Relaxed surfaces of TaW3B4 (Pmm2)

Miller indices refer to the conventional cell with roughly a = 3.1 Å, b = 3.2 Å, c = 8.5 Å. A slab's termination, or an adsorbate's site, needn't be the most stable one. Unless it was free, the lattice is the bulk crystal's, which may come from another functional.

A (111) slab with H added as an adsorbate (B32HTa8W24), relaxed in RPBE with the first 32 atoms held:
65
Lattice="8.9756 0 0 2.1689 8.894 0 0 0 22.2457" pbc="T T F"
B 1.207 1.54 6.222
B 5.695 1.54 6.222
B 4.546 5.92 6.217
B 9.034 5.92 6.217
B 0.149 0.094 6.461
B 4.636 0.094 6.461
B 3.472 4.515 6.472
B 7.96 4.515 6.472
W 2.305 6.517 6.529
W 6.793 6.517 6.529
W 3.461 2.127 6.569
W 7.949 2.127 6.569
Ta 4.541 8.323 6.807
Ta 9.028 8.323 6.807
W 1.207 3.887 6.868
W 5.695 3.887 6.868
B 3.478 0.879 8.376
B 7.966 0.879 8.376
B 2.319 5.303 8.37
B 6.807 5.303 8.37
W 4.563 5.981 8.547
W 9.051 5.981 8.547
W 1.234 1.588 8.561
W 5.722 1.588 8.561
W 3.478 3.318 9.012
W 7.966 3.318 9.012
Ta 2.319 7.763 9.011
Ta 6.807 7.763 9.011
B 1.234 4 9.189
B 5.722 4 9.189
B 4.563 8.508 9.205
B 9.051 8.508 9.205
B 1.294 0.324 10.582
B 5.794 0.331 10.58
B 4.622 4.752 10.581
B 9.111 4.766 10.591
W 3.546 1.016 10.741
W 8.041 1.022 10.749
W 2.369 5.448 10.729
W 6.859 5.457 10.736
W 1.313 2.747 11.102
W 5.817 2.74 11.102
Ta 4.643 7.187 11.198
Ta 9.13 7.193 11.162
B 3.541 3.417 11.301
B 8.029 3.436 11.323
B 2.397 7.882 11.351
B 6.873 7.906 11.371
W 1.303 0.449 12.843
W 5.849 0.445 12.849
W 4.633 4.785 12.825
W 9.149 4.85 12.863
B 5.751 8.713 12.902
W 3.553 2.224 13.146
W 8.048 2.209 13.152
B 6.868 4.213 13.208
B 2.382 4.226 13.293
Ta 6.909 6.645 13.318
Ta 2.411 6.651 13.293
B 10.205 8.699 13.253
B 1.326 2.799 13.478
B 5.806 2.783 13.466
B 4.693 7.349 13.617
B 9.142 7.303 13.556
H 5.399 7.084 14.656

A (111) slab with H added as an adsorbate (B32HTa8W24), relaxed in RPBE with the first 32 atoms held:
65
Lattice="8.9756 0 0 2.1689 8.894 0 0 0 22.2457" pbc="T T F"
B 1.324 2.799 6.235
B 5.812 2.799 6.235
B 4.663 7.3 6.189
B 9.151 7.3 6.189
B 2.397 4.21 6.518
B 6.885 4.21 6.518
Ta 2.425 6.649 6.457
Ta 6.913 6.649 6.457
B 5.723 8.69 6.53
B 10.211 8.69 6.53
W 3.562 2.203 6.576
W 8.05 2.203 6.576
W 1.337 0.432 6.879
W 5.824 0.432 6.879
W 4.67 4.85 6.89
W 9.157 4.85 6.89
B 3.553 3.434 8.386
B 8.041 3.434 8.386
B 2.394 7.943 8.37
B 6.882 7.943 8.37
W 1.309 2.752 8.564
W 5.797 2.752 8.564
Ta 4.638 7.197 8.565
Ta 9.126 7.197 8.565
W 3.553 1.022 9.015
W 8.041 1.022 9.015
W 2.394 5.415 9.029
W 6.882 5.415 9.029
B 1.309 0.314 9.199
B 5.797 0.314 9.199
B 4.638 4.738 9.205
B 9.126 4.738 9.205
B 1.248 3.989 10.607
B 5.737 3.988 10.603
B 4.585 8.471 10.603
B 9.07 8.468 10.596
W 3.488 3.297 10.745
W 7.979 3.299 10.751
Ta 2.347 7.763 10.775
Ta 6.83 7.764 10.773
W 5.72 1.57 11.132
W 4.57 5.997 11.128
W 9.055 6.005 11.125
W 1.23 1.57 11.154
B 3.476 0.908 11.329
B 7.962 0.901 11.33
B 2.33 5.331 11.311
B 6.816 5.329 11.32
W 1.215 3.921 12.861
W 5.7 3.89 12.87
Ta 4.567 8.301 12.937
Ta 9.041 8.316 12.942
B 0.148 0.1 13.177
B 4.665 0.089 13.238
W 3.498 2.138 13.179
W 7.936 2.136 13.167
W 2.317 6.496 13.194
W 6.802 6.502 13.197
B 3.487 4.507 13.308
B 7.972 4.508 13.289
B 5.715 1.534 13.501
B 1.177 1.576 13.504
B 4.553 5.922 13.498
B 9.039 5.925 13.492
H 2.196 1.194 14.325

A (111) slab with H added as an adsorbate (B32HTa8W24), relaxed in RPBE with the first 32 atoms held:
65
Lattice="8.9756 0 0 2.1689 8.894 0 0 0 22.2457" pbc="T T F"
B 1.324 2.799 6.235
B 5.812 2.799 6.235
B 4.663 7.3 6.189
B 9.151 7.3 6.189
B 2.397 4.21 6.518
B 6.885 4.21 6.518
Ta 2.425 6.649 6.457
Ta 6.913 6.649 6.457
B 5.723 8.69 6.53
B 10.211 8.69 6.53
W 3.562 2.203 6.576
W 8.05 2.203 6.576
W 1.337 0.432 6.879
W 5.824 0.432 6.879
W 4.67 4.85 6.89
W 9.157 4.85 6.89
B 3.553 3.434 8.386
B 8.041 3.434 8.386
B 2.394 7.943 8.37
B 6.882 7.943 8.37
W 1.309 2.752 8.564
W 5.797 2.752 8.564
Ta 4.638 7.197 8.565
Ta 9.126 7.197 8.565
W 3.553 1.022 9.015
W 8.041 1.022 9.015
W 2.394 5.415 9.029
W 6.882 5.415 9.029
B 1.309 0.314 9.199
B 5.797 0.314 9.199
B 4.638 4.738 9.205
B 9.126 4.738 9.205
B 1.251 3.996 10.607
B 5.735 3.994 10.604
B 4.58 8.472 10.602
B 9.068 8.47 10.605
W 7.978 3.299 10.75
W 3.496 3.306 10.754
Ta 2.34 7.764 10.752
Ta 6.831 7.765 10.776
W 1.229 1.579 11.132
W 5.717 1.57 11.134
W 4.556 6.007 11.146
W 9.074 6.004 11.144
B 3.469 0.908 11.318
B 7.961 0.902 11.319
B 2.343 5.326 11.344
B 6.818 5.336 11.314
W 1.222 3.886 12.872
W 5.719 3.899 12.87
Ta 4.551 8.325 12.951
Ta 9.056 8.323 12.96
W 3.47 2.119 13.162
W 7.962 2.119 13.164
B 3.489 4.513 13.25
W 6.805 6.496 13.197
B 0.165 0.08 13.348
B 4.656 0.09 13.29
B 7.977 4.502 13.297
W 2.315 6.525 13.303
B 1.22 1.541 13.5
B 5.705 1.544 13.498
B 4.57 5.914 13.508
B 9.035 5.915 13.507
H 2.315 6.519 15.056
